Relaxed point defects in La3InO6 (Cmc21)

Each is one defect in a periodic cell, named by the atoms that it adds and removes. Nearby atoms may have rearranged, and its site needn't be the most stable one. Unless it was free, the lattice is the bulk crystal's, which may come from another functional.

One interstitial Cl atom (ClIn6La18O36, charge -1), loosely relaxed in r2SCAN:
61
Lattice="-4.733 5.9511 -5.8425 -4.733 -5.9511 -5.8425 -9.466 0 5.8425" pbc="T T T"
O -11.004 0.145 -10.036
La -9.312 -1.222 -8.704
O -14.135 -0.286 -7.323
O -7.975 2.824 -7.232
O -6.379 -3.297 -7.084
O -10.935 -0.165 -7.127
O -8.011 -0.095 -6.988
La -4.82 -4.722 -5.832
La -9.456 1.254 -5.791
La -12.286 -1.281 -5.499
La -6.67 -1.317 -5.473
La -7.584 4.652 -5.533
In -9.431 -3.761 -5.397
La -16.039 -1.271 -5.403
In -13.971 2.16 -5.427
In -4.784 2.181 -5.442
O -14.049 -2.706 -4.592
O -4.66 -2.521 -4.504
O -13.866 0.394 -4.425
O -9.44 3.365 -4.425
O -10.9 -2.815 -4.268
O -17.603 0.396 -4.251
O -4.885 0.435 -4.273
O -12.561 3.211 -4.304
O -6.231 3.165 -4.292
O -7.93 -2.852 -4.247
O -7.959 0.137 -4.159
O -10.872 0.169 -4.19
O -15.918 -1.098 -3.101
La -9.425 -1.239 -2.856
La -2.958 1.156 -2.655
La -16.103 1.25 -2.703
La -12.134 1.424 -2.699
La -11.332 -4.654 -2.598
La -7.589 -4.73 -2.609
In -14.483 -2.441 -2.598
La -6.589 1.313 -2.637
In -4.746 -2.195 -2.491
In -9.394 3.83 -2.437
O -14.175 2.628 -1.599
O -9.509 -3.316 -1.531
O -12.826 -3.106 -1.492
O -4.705 -0.375 -1.463
O -4.712 2.596 -1.547
O -6.265 -3.109 -1.375
O -7.911 2.844 -1.369
O -10.891 2.868 -1.355
Cl -14.001 -0.194 -1.283
O -10.913 -0.173 -1.292
O -7.913 -0.153 -1.261
O -1.526 -0.245 -1.313
La -9.424 1.222 0.044
La -12.09 -1.506 0.283
La -6.508 -1.196 0.304
O -4.726 0.365 1.437
O -10.793 -2.921 1.516
O -12.709 3.017 1.466
O -10.951 0.075 1.637
O -7.911 0.184 1.655
La -9.402 -1.233 3.008
O -7.945 -0.136 4.575

One interstitial Cl atom (ClIn6La18O36, charge +1), loosely relaxed in r2SCAN:
61
Lattice="-4.733 5.9511 -5.8425 -4.733 -5.9511 -5.8425 -9.466 0 5.8425" pbc="T T T"
O -11.029 0.209 -10.145
La -9.621 -1.225 -8.848
Cl -7.019 -1.834 -7.738
O -14.208 -0.338 -7.427
O -7.981 -0.152 -7.155
O -10.986 -0.117 -7.222
O -7.935 2.762 -7.241
La -9.517 1.266 -5.823
La -12.354 -1.219 -5.654
La -16.092 -1.302 -5.562
La -7.683 4.737 -5.622
In -14.187 2.196 -5.457
In -4.836 2.261 -5.507
In -9.487 -3.658 -5.436
La -6.505 -1.08 -5.235
O -14.141 -2.535 -4.616
O -4.739 -2.586 -4.533
O -14.228 0.366 -4.462
O -4.81 0.443 -4.464
O -9.51 3.388 -4.543
O -11.013 -2.778 -4.309
O -7.944 -2.735 -4.347
O -17.515 0.169 -4.262
O -10.998 0.183 -4.268
O -12.7 3.15 -4.35
O -6.306 3.192 -4.349
O -8.013 0.265 -4.191
La -9.511 -1.208 -2.896
La -3.007 1.145 -2.788
La -11.276 -4.749 -2.671
La -7.629 -4.628 -2.697
In -13.804 -2.135 -2.665
La -16.051 1.273 -2.743
La -12.336 1.298 -2.654
La -6.654 1.364 -2.588
In -4.696 -2.29 -2.511
In -9.515 3.766 -2.541
O -15.44 -3.35 -1.961
O -14.259 2.569 -1.666
O -9.453 -3.339 -1.609
O -4.74 -0.419 -1.607
O -4.799 2.573 -1.608
O -13.925 -0.398 -1.542
O -12.582 -3.194 -1.385
O -6.253 -3.135 -1.416
O -1.557 -0.146 -1.353
O -10.991 2.836 -1.403
O -7.988 2.878 -1.429
O -10.935 -0.147 -1.331
O -7.977 -0.119 -1.311
La -14.189 -4.743 -0.044
La -9.481 1.254 0.025
La -12.293 -1.312 0.202
La -6.626 -1.259 0.234
O -4.744 0.428 1.334
O -12.755 3.09 1.408
O -10.982 -2.857 1.505
O -11.006 0.116 1.566
O -7.977 0.167 1.603
La -9.485 -1.23 2.912
O -7.974 -0.191 4.519

One interstitial Cl atom (ClIn6La18O36, atomic moments summing to 0.9 μB), loosely relaxed in r2SCAN:
61
Lattice="-4.733 5.9511 -5.8425 -4.733 -5.9511 -5.8425 -9.466 0 5.8425" pbc="T T T"
O -10.996 0.152 -10.021
La -9.424 -1.239 -8.677
O -14.153 -0.305 -7.327
O -7.987 2.845 -7.219
O -6.348 -3.275 -7.095
O -10.948 -0.159 -7.119
O -7.99 -0.122 -7.023
La -4.806 -4.743 -5.796
La -9.446 1.248 -5.793
La -16.027 -1.276 -5.533
La -12.28 -1.269 -5.5
La -6.679 -1.325 -5.451
La -7.586 4.667 -5.529
In -9.451 -3.762 -5.391
In -13.993 2.169 -5.423
In -4.734 2.219 -5.413
O -14.087 -2.683 -4.588
O -4.664 -2.558 -4.489
O -13.867 0.39 -4.435
O -9.435 3.359 -4.445
O -10.92 -2.816 -4.259
O -4.826 0.429 -4.325
O -12.585 3.216 -4.294
O -6.218 3.167 -4.283
O -7.945 -2.855 -4.247
O -7.954 0.135 -4.163
O -17.565 0.247 -4.223
O -10.865 0.171 -4.194
O -15.831 -0.991 -3.191
La -9.438 -1.24 -2.846
La -16.136 1.344 -2.671
La -12.122 1.426 -2.713
La -11.323 -4.655 -2.602
La -7.602 -4.712 -2.6
In -14.448 -2.512 -2.602
La -2.96 1.152 -2.642
La -6.581 1.295 -2.637
In -4.772 -2.193 -2.483
In -9.372 3.815 -2.459
O -14.17 2.611 -1.581
O -9.502 -3.325 -1.535
O -12.809 -3.126 -1.455
O -4.712 -0.367 -1.479
O -4.714 2.589 -1.542
O -6.274 -3.111 -1.358
Cl -14.052 -0.242 -1.353
O -7.897 2.839 -1.369
O -10.88 2.863 -1.371
O -10.938 -0.171 -1.283
O -7.915 -0.153 -1.268
O -1.513 -0.218 -1.29
La -9.427 1.206 0.028
La -12.111 -1.468 0.315
La -6.522 -1.199 0.313
O -4.72 0.358 1.436
O -10.821 -2.921 1.523
O -12.657 3.064 1.524
O -10.944 0.092 1.655
O -7.922 0.194 1.657
La -9.403 -1.221 3.002
O -7.958 -0.127 4.575

One interstitial H atom (HIn6La18O36, charge +1), loosely relaxed in r2SCAN:
61
Lattice="-4.733 5.9511 -5.8425 -4.733 -5.9511 -5.8425 -9.466 0 5.8425" pbc="T T T"
O -10.973 0.172 -10.055
La -9.463 -1.198 -8.736
O -14.238 -0.316 -7.451
O -6.202 -3.074 -7.224
O -7.947 2.79 -7.201
O -10.989 -0.171 -7.137
O -7.959 -0.174 -7.13
La -4.732 -4.724 -5.827
La -9.486 1.202 -5.785
La -12.351 -1.26 -5.551
La -16.051 -1.236 -5.564
La -7.572 4.684 -5.57
In -9.454 -3.706 -5.452
La -6.592 -1.256 -5.548
In -14.208 2.209 -5.415
In -4.719 2.23 -5.416
O -4.723 -2.598 -4.569
O -14.207 -2.587 -4.478
O -14.199 0.362 -4.452
O -9.463 3.358 -4.518
O -4.736 0.386 -4.428
O -10.97 -2.816 -4.331
O -7.949 -2.824 -4.303
O -12.687 3.136 -4.312
O -6.238 3.17 -4.336
O -10.979 0.148 -4.205
O -17.422 0.188 -4.209
O -7.977 0.17 -4.21
H -4.733 -0.165 -3.034
La -9.47 -1.232 -2.866
La -11.347 -4.656 -2.655
La -6.717 1.413 -2.667
La -2.745 1.414 -2.672
La -7.649 -4.724 -2.645
In -4.735 -2.503 -2.561
La -16.019 1.237 -2.62
La -12.324 1.277 -2.628
In -14.147 -2.156 -2.489
In -9.534 3.774 -2.524
O -4.739 -0.443 -2.034
O -9.466 -3.353 -1.574
O -4.734 2.546 -1.63
O -14.199 2.601 -1.572
O -14.171 -0.331 -1.499
O -6.275 -3.166 -1.381
O -12.656 -3.113 -1.39
O -11 2.839 -1.377
O -8.014 2.882 -1.394
O -10.961 -0.149 -1.285
O -7.944 -0.117 -1.301
O -1.521 -0.124 -1.308
La -9.462 1.248 0.033
La -12.301 -1.266 0.295
La -6.642 -1.288 0.278
O -4.722 0.312 1.161
O -12.679 3.17 1.513
O -10.973 -2.82 1.558
O -7.954 0.146 1.621
O -10.953 0.189 1.62
La -9.467 -1.224 2.955
O -7.957 -0.138 4.542

One interstitial H atom (HIn6La18O36, charge -1), loosely relaxed in r2SCAN:
61
Lattice="-4.733 5.9511 -5.8425 -4.733 -5.9511 -5.8425 -9.466 0 5.8425" pbc="T T T"
O -10.927 0.171 -10.043
La -9.434 -1.215 -8.759
O -6.203 -3.076 -7.285
O -14.132 -0.361 -7.273
O -7.955 2.853 -7.261
O -10.933 -0.143 -7.153
O -7.919 -0.131 -7.153
La -9.439 1.258 -5.823
La -12.237 -1.338 -5.609
La -16.004 -1.219 -5.579
La -6.57 -1.242 -5.559
La -7.6 4.758 -5.59
In -9.245 -3.847 -5.458
In -14.187 2.209 -5.435
In -4.693 2.244 -5.431
O -14.129 -2.561 -4.527
O -4.711 -2.575 -4.524
O -4.723 0.403 -4.45
O -9.439 3.365 -4.524
O -10.83 -2.858 -4.412
O -14.218 0.412 -4.39
O -6.222 3.176 -4.363
O -17.393 0.209 -4.251
O -12.658 3.135 -4.344
O -7.893 -2.731 -4.196
O -10.954 0.151 -4.237
O -7.943 0.196 -4.245
La -9.426 -1.228 -2.923
La -11.3 -4.646 -2.699
La -16.038 1.309 -2.653
La -12.323 1.284 -2.67
La -6.583 1.324 -2.653
La -7.589 -4.674 -2.624
La -2.874 1.303 -2.587
In -4.757 -2.209 -2.518
In -14.159 -2.149 -2.528
In -9.473 3.827 -2.537
O -9.456 -3.346 -1.586
O -14.169 2.6 -1.6
O -4.826 2.669 -1.638
O -4.794 -0.38 -1.54
O -14.162 -0.336 -1.51
O -12.661 -3.09 -1.418
O -6.238 -3.143 -1.376
O -7.985 2.836 -1.441
O -10.975 2.863 -1.429
O -1.409 -0.218 -1.344
O -10.969 -0.132 -1.311
O -7.958 -0.132 -1.315
H -3.035 1.199 -0.217
La -14.188 -4.707 -0.002
La -9.474 1.254 -0.003
La -12.329 -1.23 0.278
La -6.575 -1.233 0.268
O -10.95 -2.779 1.509
O -12.638 3.163 1.515
O -10.975 0.199 1.616
O -7.975 0.191 1.59
O -4.857 0.291 1.555
La -9.438 -1.213 2.919
O -7.907 -0.129 4.521

One interstitial H atom (HIn6La18O36, atomic moments summing to 0.7 μB), loosely relaxed in r2SCAN:
61
Lattice="-4.733 5.9511 -5.8425 -4.733 -5.9511 -5.8425 -9.466 0 5.8425" pbc="T T T"
O -10.981 0.14 -10.082
La -9.485 -1.228 -8.779
O -14.232 -0.325 -7.424
O -6.103 -2.97 -7.288
O -11.012 -0.205 -7.152
O -7.989 -0.2 -7.156
O -7.961 2.758 -7.227
La -9.502 1.181 -5.811
La -16.079 -1.287 -5.58
La -6.599 -1.266 -5.565
La -7.561 4.666 -5.628
In -9.455 -3.73 -5.459
La -12.391 -1.27 -5.513
In -4.752 2.048 -5.49
In -14.232 2.216 -5.431
O -14.282 -2.656 -4.569
O -4.737 -2.602 -4.558
O -9.451 3.361 -4.544
O -10.972 -2.826 -4.35
O -14.228 0.387 -4.423
O -6.24 3.106 -4.407
O -7.95 -2.839 -4.315
O -12.692 3.139 -4.343
O -17.441 0.165 -4.223
O -10.977 0.165 -4.223
O -7.984 0.169 -4.233
O -4.709 0.383 -4.156
La -9.483 -1.233 -2.888
H -4.688 -0.158 -2.775
La -7.666 -4.751 -2.659
La -6.7 1.403 -2.696
La -2.666 1.505 -2.72
La -11.361 -4.639 -2.648
In -4.767 -2.499 -2.555
La -16.034 1.241 -2.627
La -12.354 1.265 -2.637
In -13.998 -1.966 -2.522
In -9.514 3.784 -2.546
O -4.735 -0.511 -1.799
O -9.464 -3.349 -1.598
O -4.699 2.523 -1.638
O -14.21 2.68 -1.612
O -6.297 -3.206 -1.384
O -10.997 2.827 -1.442
O -7.99 2.888 -1.424
O -12.63 -3.123 -1.321
O -10.965 -0.155 -1.296
O -7.933 -0.138 -1.331
O -1.516 -0.078 -1.332
O -14.228 -0.078 -1.158
La -14.178 -4.698 -0.016
La -9.451 1.247 0.005
La -12.305 -1.258 0.314
La -6.623 -1.288 0.258
O -4.704 0.317 1.231
O -12.746 3.129 1.42
O -10.983 -2.807 1.568
O -10.936 0.193 1.599
O -7.927 0.15 1.597
La -9.454 -1.218 2.939
O -7.958 -0.133 4.52

One interstitial Cu atom (CuIn6La18O36, charge +1), loosely relaxed in r2SCAN:
61
Lattice="-4.733 5.9511 -5.8425 -4.733 -5.9511 -5.8425 -9.466 0 5.8425" pbc="T T T"
O -11.021 0.382 -10.157
La -9.463 -1.195 -8.727
O -14.14 -0.365 -7.371
O -10.978 -0.156 -7.154
O -7.949 2.838 -7.243
O -6.29 -3.178 -7.077
O -7.968 -0.123 -7.15
La -9.476 1.274 -5.821
La -6.532 -1.064 -5.558
La -7.589 4.704 -5.616
In -9.585 -3.709 -5.463
La -15.983 -1.312 -5.545
La -12.346 -1.249 -5.534
In -14.203 2.209 -5.421
In -4.704 2.289 -5.412
Cu -6.929 -3.976 -5.275
O -4.76 -2.568 -4.532
O -4.753 0.437 -4.456
O -9.439 3.408 -4.519
O -14.196 -2.622 -4.446
O -14.173 0.371 -4.445
O -11.004 -2.778 -4.295
O -8.028 -2.706 -4.342
O -12.683 3.13 -4.32
O -6.202 3.253 -4.314
O -17.373 0.123 -4.223
O -10.96 0.193 -4.23
O -7.96 0.255 -4.226
La -9.474 -1.192 -2.897
La -11.29 -4.692 -2.693
La -2.874 1.237 -2.647
La -16.042 1.287 -2.637
La -12.314 1.282 -2.643
La -6.604 1.326 -2.645
La -7.663 -4.691 -2.532
In -4.737 -2.218 -2.521
In -9.439 3.744 -2.509
In -14.25 -2.254 -2.447
O -9.479 -3.336 -1.575
O -14.178 2.579 -1.586
O -4.749 2.628 -1.617
O -14.245 -0.405 -1.511
O -4.681 -0.366 -1.544
O -12.681 -3.156 -1.409
O -6.256 -3.12 -1.397
O -10.942 2.816 -1.391
O -7.943 2.835 -1.361
O -10.976 -0.162 -1.303
O -1.411 -0.173 -1.318
O -7.942 -0.137 -1.32
La -13.923 -4.772 -0.041
La -9.459 1.223 0.025
La -12.324 -1.261 0.27
La -6.602 -1.26 0.268
O -4.812 0.419 1.388
O -10.996 -2.834 1.52
O -10.983 0.149 1.613
O -7.969 0.161 1.609
O -12.647 3.141 1.574
La -9.452 -1.24 2.929
O -7.84 -0.224 4.506

One interstitial Cu atom (CuIn6La18O36, charge +3), loosely relaxed in r2SCAN:
61
Lattice="-4.733 5.9511 -5.8425 -4.733 -5.9511 -5.8425 -9.466 0 5.8425" pbc="T T T"
La -9.384 -1.271 -8.683
O -14.087 -0.344 -7.383
O -7.881 2.894 -7.257
O -6.483 -3.069 -7.192
O -10.939 -0.165 -7.221
O -7.946 -0.091 -7.134
Cu -6.706 -4.313 -5.806
La -9.46 1.236 -5.827
La -15.917 -1.374 -5.565
La -12.298 -1.259 -5.565
La -6.512 -1.107 -5.558
La -7.674 4.648 -5.586
In -9.544 -3.833 -5.548
In -14.265 2.156 -5.452
In -4.755 2.328 -5.452
O -7.682 -3.153 -4.713
O -14.151 -2.658 -4.464
O -4.732 -2.487 -4.538
O -4.757 0.47 -4.513
O -9.45 3.364 -4.516
O -6.285 -5.474 -4.425
O -14.085 0.344 -4.435
O -10.806 -2.754 -4.34
O -12.894 3.245 -4.3
O -6.231 3.28 -4.316
O -7.979 0.108 -4.209
O -10.962 0.213 -4.249
O -17.266 -0.026 -4.117
La -9.515 -1.175 -2.862
La -2.987 1.22 -2.827
La -11.215 -4.665 -2.73
La -12.323 1.342 -2.706
La -6.642 1.307 -2.659
La -7.612 -4.674 -2.566
La -15.962 1.256 -2.598
In -14.266 -2.258 -2.481
In -4.707 -2.201 -2.521
In -9.413 3.765 -2.51
O -4.766 2.574 -1.68
O -9.41 -3.318 -1.605
O -4.657 -0.344 -1.578
O -14.181 2.67 -1.61
O -12.661 -3.094 -1.5
O -14.262 -0.426 -1.507
O -6.215 -3.128 -1.412
O -10.943 2.838 -1.43
O -7.95 2.806 -1.358
O -10.968 -0.108 -1.336
O -7.95 -0.14 -1.292
O -1.415 0.299 -1.11
La -9.434 1.219 0.027
La -13.452 -4.555 0.237
La -12.329 -1.222 0.195
La -6.64 -1.3 0.266
O -11.381 -3.253 1.185
O -4.794 0.335 1.347
O -12.633 3.083 1.502
O -7.941 0.19 1.646
O -10.948 -0.013 1.671
La -9.336 -1.117 3.053
O -7.772 -0.133 4.562

One interstitial Cu atom (CuIn6La18O36, charge -1), loosely relaxed in r2SCAN:
61
Lattice="-4.733 5.9511 -5.8425 -4.733 -5.9511 -5.8425 -9.466 0 5.8425" pbc="T T T"
O -10.982 0.367 -10.149
La -9.458 -1.202 -8.812
O -8.122 2.867 -7.376
O -10.954 -0.233 -7.213
O -7.907 -0.138 -7.221
O -6.257 -3.147 -7.127
O -14.094 -0.334 -7.142
La -9.47 1.228 -5.864
La -7.677 4.703 -5.673
In -9.453 -4.001 -5.644
La -12.261 -1.368 -5.606
La -15.949 -1.251 -5.578
La -6.447 -1.082 -5.585
In -14.154 2.148 -5.455
In -4.661 2.292 -5.462
Cu -7.125 -3.877 -5.203
O -4.505 -2.582 -4.598
O -14.137 -2.599 -4.477
O -4.766 0.463 -4.473
O -9.37 3.218 -4.527
O -6.21 3.277 -4.478
O -10.799 -2.926 -4.44
O -10.97 0.084 -4.258
O -17.371 0.174 -4.291
O -7.981 0.188 -4.313
O -14.208 0.399 -4.345
O -12.679 3.116 -4.321
O -7.134 -2.5 -3.698
La -9.366 -1.245 -2.931
La -11.315 -4.693 -2.744
La -12.321 1.265 -2.696
La -16.113 1.397 -2.695
La -6.701 1.385 -2.745
In -5.085 -2.264 -2.62
La -2.932 1.271 -2.636
In -9.521 3.95 -2.611
La -7.642 -4.722 -2.519
In -14.23 -2.202 -2.483
O -4.917 2.634 -1.86
O -9.496 -3.338 -1.598
O -14.208 2.584 -1.634
O -12.672 -3.151 -1.473
O -14.128 -0.392 -1.485
O -4.865 -0.418 -1.542
O -10.981 2.901 -1.47
O -8.048 2.878 -1.474
O -1.457 -0.196 -1.366
O -10.911 -0.146 -1.368
O -7.966 -0.11 -1.344
O -6.315 -3.263 -1.176
La -14.017 -4.734 -0.068
La -9.482 1.266 -0.047
La -12.281 -1.271 0.238
La -6.612 -1.306 0.263
O -10.899 -2.787 1.457
O -12.603 3.152 1.515
O -11.007 0.208 1.59
O -8.026 0.187 1.557
O -4.987 -0.068 1.733
La -9.464 -1.218 2.889
O -7.867 -0.197 4.479

One interstitial Cu atom (CuIn6La18O36, atomic moments summing to 0.7 μB), loosely relaxed in r2SCAN:
61
Lattice="-4.733 5.9511 -5.8425 -4.733 -5.9511 -5.8425 -9.466 0 5.8425" pbc="T T T"
O -10.981 0.368 -10.126
La -9.462 -1.19 -8.747
O -14.13 -0.36 -7.261
O -7.962 2.85 -7.253
O -10.969 -0.155 -7.164
O -7.946 -0.122 -7.156
O -6.254 -3.156 -7.104
La -9.473 1.264 -5.82
La -15.966 -1.291 -5.551
La -12.291 -1.311 -5.57
La -7.623 4.746 -5.612
In -9.443 -3.865 -5.503
La -6.534 -1.097 -5.537
In -14.211 2.188 -5.414
In -4.691 2.293 -5.411
Cu -6.998 -4.018 -5.33
O -14.152 -2.607 -4.453
O -4.717 -2.566 -4.534
O -4.767 0.444 -4.451
O -9.438 3.347 -4.515
O -10.882 -2.847 -4.386
O -14.186 0.38 -4.389
O -6.215 3.271 -4.366
O -12.683 3.129 -4.332
O -7.876 -2.686 -4.157
O -17.353 0.15 -4.236
O -10.965 0.152 -4.23
O -7.971 0.249 -4.243
La -9.439 -1.221 -2.912
La -11.298 -4.679 -2.723
La -12.327 1.285 -2.663
La -6.635 1.365 -2.662
La -16.032 1.304 -2.633
La -2.914 1.276 -2.597
La -7.665 -4.68 -2.529
In -14.233 -2.217 -2.454
In -4.77 -2.222 -2.523
In -9.487 3.827 -2.534
O -4.861 2.683 -1.715
O -9.493 -3.335 -1.561
O -14.176 2.585 -1.587
O -14.22 -0.384 -1.486
O -4.733 -0.376 -1.544
O -12.67 -3.135 -1.416
O -6.255 -3.14 -1.366
O -10.968 2.841 -1.411
O -8.005 2.848 -1.405
O -1.403 -0.187 -1.324
O -10.978 -0.147 -1.307
O -7.958 -0.123 -1.316
La -13.937 -4.757 -0.04
La -9.481 1.242 0.01
La -6.605 -1.259 0.272
La -12.334 -1.24 0.282
O -10.988 -2.813 1.515
O -11.009 0.177 1.626
O -8.008 0.171 1.597
O -4.913 0.238 1.555
O -12.627 3.152 1.56
La -9.465 -1.235 2.922
O -7.841 -0.207 4.501

One interstitial Cu atom (CuIn6La18O36, charge +2, atomic moments summing to 0.9 μB), relaxed in r2SCAN:
61
Lattice="-4.733 5.9511 -5.8425 -4.733 -5.9511 -5.8425 -9.466 0 5.8425" pbc="T T T"
O -11.011 0.379 -10.123
La -9.445 -1.207 -8.701
O -14.146 -0.359 -7.373
O -6.396 -3.051 -7.166
O -10.968 -0.162 -7.153
O -7.922 2.881 -7.224
O -7.961 -0.096 -7.135
La -9.473 1.237 -5.802
Cu -6.892 -4.32 -5.695
La -6.532 -1.133 -5.567
La -7.661 4.646 -5.564
In -9.618 -3.778 -5.498
La -15.962 -1.328 -5.546
La -12.34 -1.245 -5.534
In -14.219 2.221 -5.411
In -4.748 2.312 -5.427
O -7.824 -3.05 -4.586
O -4.705 -2.533 -4.522
O -4.751 0.459 -4.478
O -9.457 3.358 -4.49
O -14.179 -2.618 -4.443
O -14.148 0.379 -4.445
O -10.931 -2.769 -4.284
O -12.754 3.201 -4.274
O -6.245 3.239 -4.302
O -17.317 0.111 -4.173
O -7.981 0.118 -4.204
O -10.975 0.195 -4.213
La -9.509 -1.198 -2.857
La -2.967 1.286 -2.757
La -11.262 -4.702 -2.689
La -6.632 1.294 -2.65
La -15.998 1.297 -2.603
La -12.33 1.319 -2.65
La -7.638 -4.681 -2.548
In -14.239 -2.235 -2.45
In -4.73 -2.204 -2.509
In -9.441 3.743 -2.488
O -9.459 -3.329 -1.574
O -4.717 -0.346 -1.564
O -4.789 2.616 -1.638
O -14.191 2.659 -1.583
O -14.228 -0.384 -1.507
O -12.664 -3.126 -1.412
O -6.238 -3.133 -1.394
O -10.952 2.823 -1.377
O -10.961 -0.135 -1.306
O -7.96 -0.142 -1.289
O -7.948 2.818 -1.346
O -1.536 0.201 -1.096
La -9.444 1.242 0.037
La -13.728 -4.657 0.111
La -6.611 -1.277 0.276
La -12.323 -1.222 0.265
O -4.834 0.36 1.364
O -11.06 -2.866 1.493
O -12.677 3.16 1.538
O -7.973 0.165 1.643
O -10.97 0.132 1.665
La -9.436 -1.186 2.967
O -7.859 -0.18 4.547

One interstitial Al atom (AlIn6La18O36, charge +3), loosely relaxed in r2SCAN:
61
Lattice="-4.733 5.9511 -5.8425 -4.733 -5.9511 -5.8425 -9.466 0 5.8425" pbc="T T T"
La -9.422 -1.197 -8.732
La -12.749 0.834 -8.176
O -14.321 -0.592 -7.346
O -6.221 -3.093 -7.199
O -7.993 -0.065 -7.187
O -7.888 2.917 -7.16
O -11.035 -0.258 -7.119
La -9.505 1.225 -5.815
La -6.538 -1.051 -5.704
La -16.015 -1.314 -5.578
La -12.254 -1.477 -5.499
La -7.578 4.739 -5.517
In -9.304 -3.835 -5.45
In -14.281 2.2 -5.39
In -4.709 2.264 -5.426
O -9.482 3.357 -4.571
O -14.155 -2.673 -4.496
O -4.76 0.383 -4.46
O -7.745 -2.856 -4.351
O -4.866 -2.636 -4.41
O -14.255 0.349 -4.443
O -12.686 3.089 -4.384
O -10.788 -2.877 -4.335
O -17.434 0.153 -4.282
O -7.956 0.211 -4.287
O -6.178 3.29 -4.296
O -10.942 0.094 -4.232
O -6.249 -5.26 -4.125
Al -6.245 -3.534 -3.749
La -9.408 -1.254 -2.904
La -11.393 -4.663 -2.733
La -12.376 1.198 -2.686
La -16.071 1.317 -2.706
La -6.567 1.311 -2.653
La -2.813 1.353 -2.65
In -14.219 -2.187 -2.525
In -4.458 -1.954 -2.451
In -9.56 3.539 -2.54
O -6.166 -3.21 -1.999
O -9.479 -3.439 -1.561
O -14.209 2.557 -1.602
O -4.689 2.654 -1.563
O -14.198 -0.366 -1.529
O -12.687 -3.139 -1.441
O -4.68 -0.23 -1.413
O -11.036 2.686 -1.38
O -7.986 2.749 -1.419
O -10.957 -0.251 -1.329
O -7.905 -0.201 -1.348
O -1.459 -0.162 -1.266
La -14.032 -4.758 -0.158
La -9.491 1.168 -0.007
La -12.333 -1.233 0.226
La -6.624 -1.279 0.264
O -11.067 -2.806 1.524
O -4.664 0.341 1.474
O -10.991 0.133 1.614
O -7.943 0.106 1.562
O -12.668 3.144 1.558
La -9.48 -1.29 2.927
O -7.923 -0.21 4.46

One interstitial Al atom (AlIn6La18O36, charge +1), loosely relaxed in r2SCAN:
61
Lattice="-4.733 5.9511 -5.8425 -4.733 -5.9511 -5.8425 -9.466 0 5.8425" pbc="T T T"
La -9.418 -1.186 -8.722
La -12.678 0.911 -8.123
O -6.243 -3.108 -7.322
O -14.21 -0.587 -7.184
O -7.985 -0.08 -7.194
O -10.992 -0.244 -7.087
O -7.84 2.802 -6.889
La -9.455 1.26 -5.818
La -6.569 -1.104 -5.698
In -9.313 -4.018 -5.486
La -12.209 -1.512 -5.524
La -16.014 -1.31 -5.547
In -4.815 2.338 -5.457
In -14.293 2.17 -5.371
La -7.608 4.751 -5.449
O -4.95 -2.717 -4.675
O -14.132 -2.658 -4.513
O -4.882 0.488 -4.508
O -9.523 3.36 -4.526
O -10.772 -2.962 -4.379
O -14.288 0.364 -4.351
O -12.689 3.063 -4.392
O -7.774 -2.936 -4.309
O -17.413 0.179 -4.286
O -7.979 0.17 -4.267
O -10.971 0.057 -4.209
O -6.21 3.34 -4.219
O -6.214 -5.251 -4.071
Al -6.176 -3.489 -3.727
La -9.439 -1.283 -2.923
La -11.368 -4.69 -2.739
La -12.374 1.196 -2.669
La -16.095 1.346 -2.658
La -2.867 1.333 -2.664
La -6.555 1.285 -2.627
In -14.194 -2.173 -2.535
In -4.118 -1.784 -2.506
In -9.542 3.629 -2.512
O -6.041 -3.139 -1.995
O -14.197 2.597 -1.638
O -4.67 2.747 -1.555
O -9.491 -3.42 -1.532
O -12.671 -3.143 -1.463
O -14.209 -0.371 -1.5
O -7.957 -0.226 -1.369
O -11.017 2.712 -1.392
O -7.98 2.734 -1.438
O -10.987 -0.25 -1.308
O -1.465 -0.163 -1.232
O -4.832 0.065 -0.991
La -14.056 -4.75 -0.171
La -9.499 1.165 -0.032
La -6.625 -1.305 0.2
La -12.39 -1.234 0.303
O -11.043 -2.797 1.522
O -7.928 0.099 1.538
O -12.708 3.144 1.508
O -10.957 0.19 1.601
O -4.622 0.3 1.749
La -9.483 -1.261 2.91
O -7.89 -0.236 4.448

One interstitial Al atom (AlIn6La18O36, charge +2, atomic moments summing to 0.7 μB), loosely relaxed in r2SCAN:
61
Lattice="-4.733 5.9511 -5.8425 -4.733 -5.9511 -5.8425 -9.466 0 5.8425" pbc="T T T"
La -9.421 -1.198 -8.734
La -12.718 0.871 -8.167
O -6.243 -3.111 -7.27
O -14.277 -0.582 -7.293
O -7.994 -0.074 -7.2
O -11.019 -0.245 -7.114
O -7.897 2.861 -7.027
La -9.488 1.242 -5.826
La -6.554 -1.083 -5.709
La -16.013 -1.313 -5.567
In -9.304 -3.919 -5.47
La -12.236 -1.492 -5.516
In -4.753 2.301 -5.451
La -7.597 4.737 -5.483
In -14.273 2.176 -5.389
O -4.913 -2.682 -4.564
O -14.144 -2.667 -4.511
O -4.823 0.441 -4.491
O -9.501 3.352 -4.549
O -10.784 -2.914 -4.365
O -14.264 0.344 -4.413
O -12.677 3.068 -4.395
O -7.761 -2.899 -4.325
O -17.427 0.163 -4.288
O -7.971 0.19 -4.29
O -6.19 3.308 -4.265
O -10.961 0.077 -4.229
O -6.233 -5.254 -4.096
Al -6.207 -3.508 -3.736
La -9.431 -1.267 -2.921
La -11.384 -4.679 -2.745
La -12.382 1.187 -2.68
La -16.09 1.339 -2.689
La -6.57 1.287 -2.651
La -2.845 1.32 -2.668
In -14.214 -2.186 -2.534
In -4.263 -1.849 -2.503
In -9.559 3.575 -2.529
O -6.072 -3.138 -2.009
O -9.478 -3.43 -1.556
O -14.21 2.575 -1.629
O -4.689 2.678 -1.559
O -12.685 -3.147 -1.458
O -14.215 -0.372 -1.522
O -7.942 -0.214 -1.367
O -11.036 2.696 -1.387
O -7.984 2.744 -1.435
O -10.98 -0.256 -1.323
O -1.469 -0.174 -1.258
O -4.772 -0.157 -1.224
La -14.056 -4.755 -0.17
La -9.494 1.166 -0.028
La -6.617 -1.298 0.212
La -12.362 -1.244 0.274
O -11.039 -2.811 1.511
O -7.929 0.1 1.539
O -12.685 3.142 1.532
O -10.957 0.164 1.598
O -4.649 0.329 1.581
La -9.471 -1.281 2.908
O -7.911 -0.223 4.45
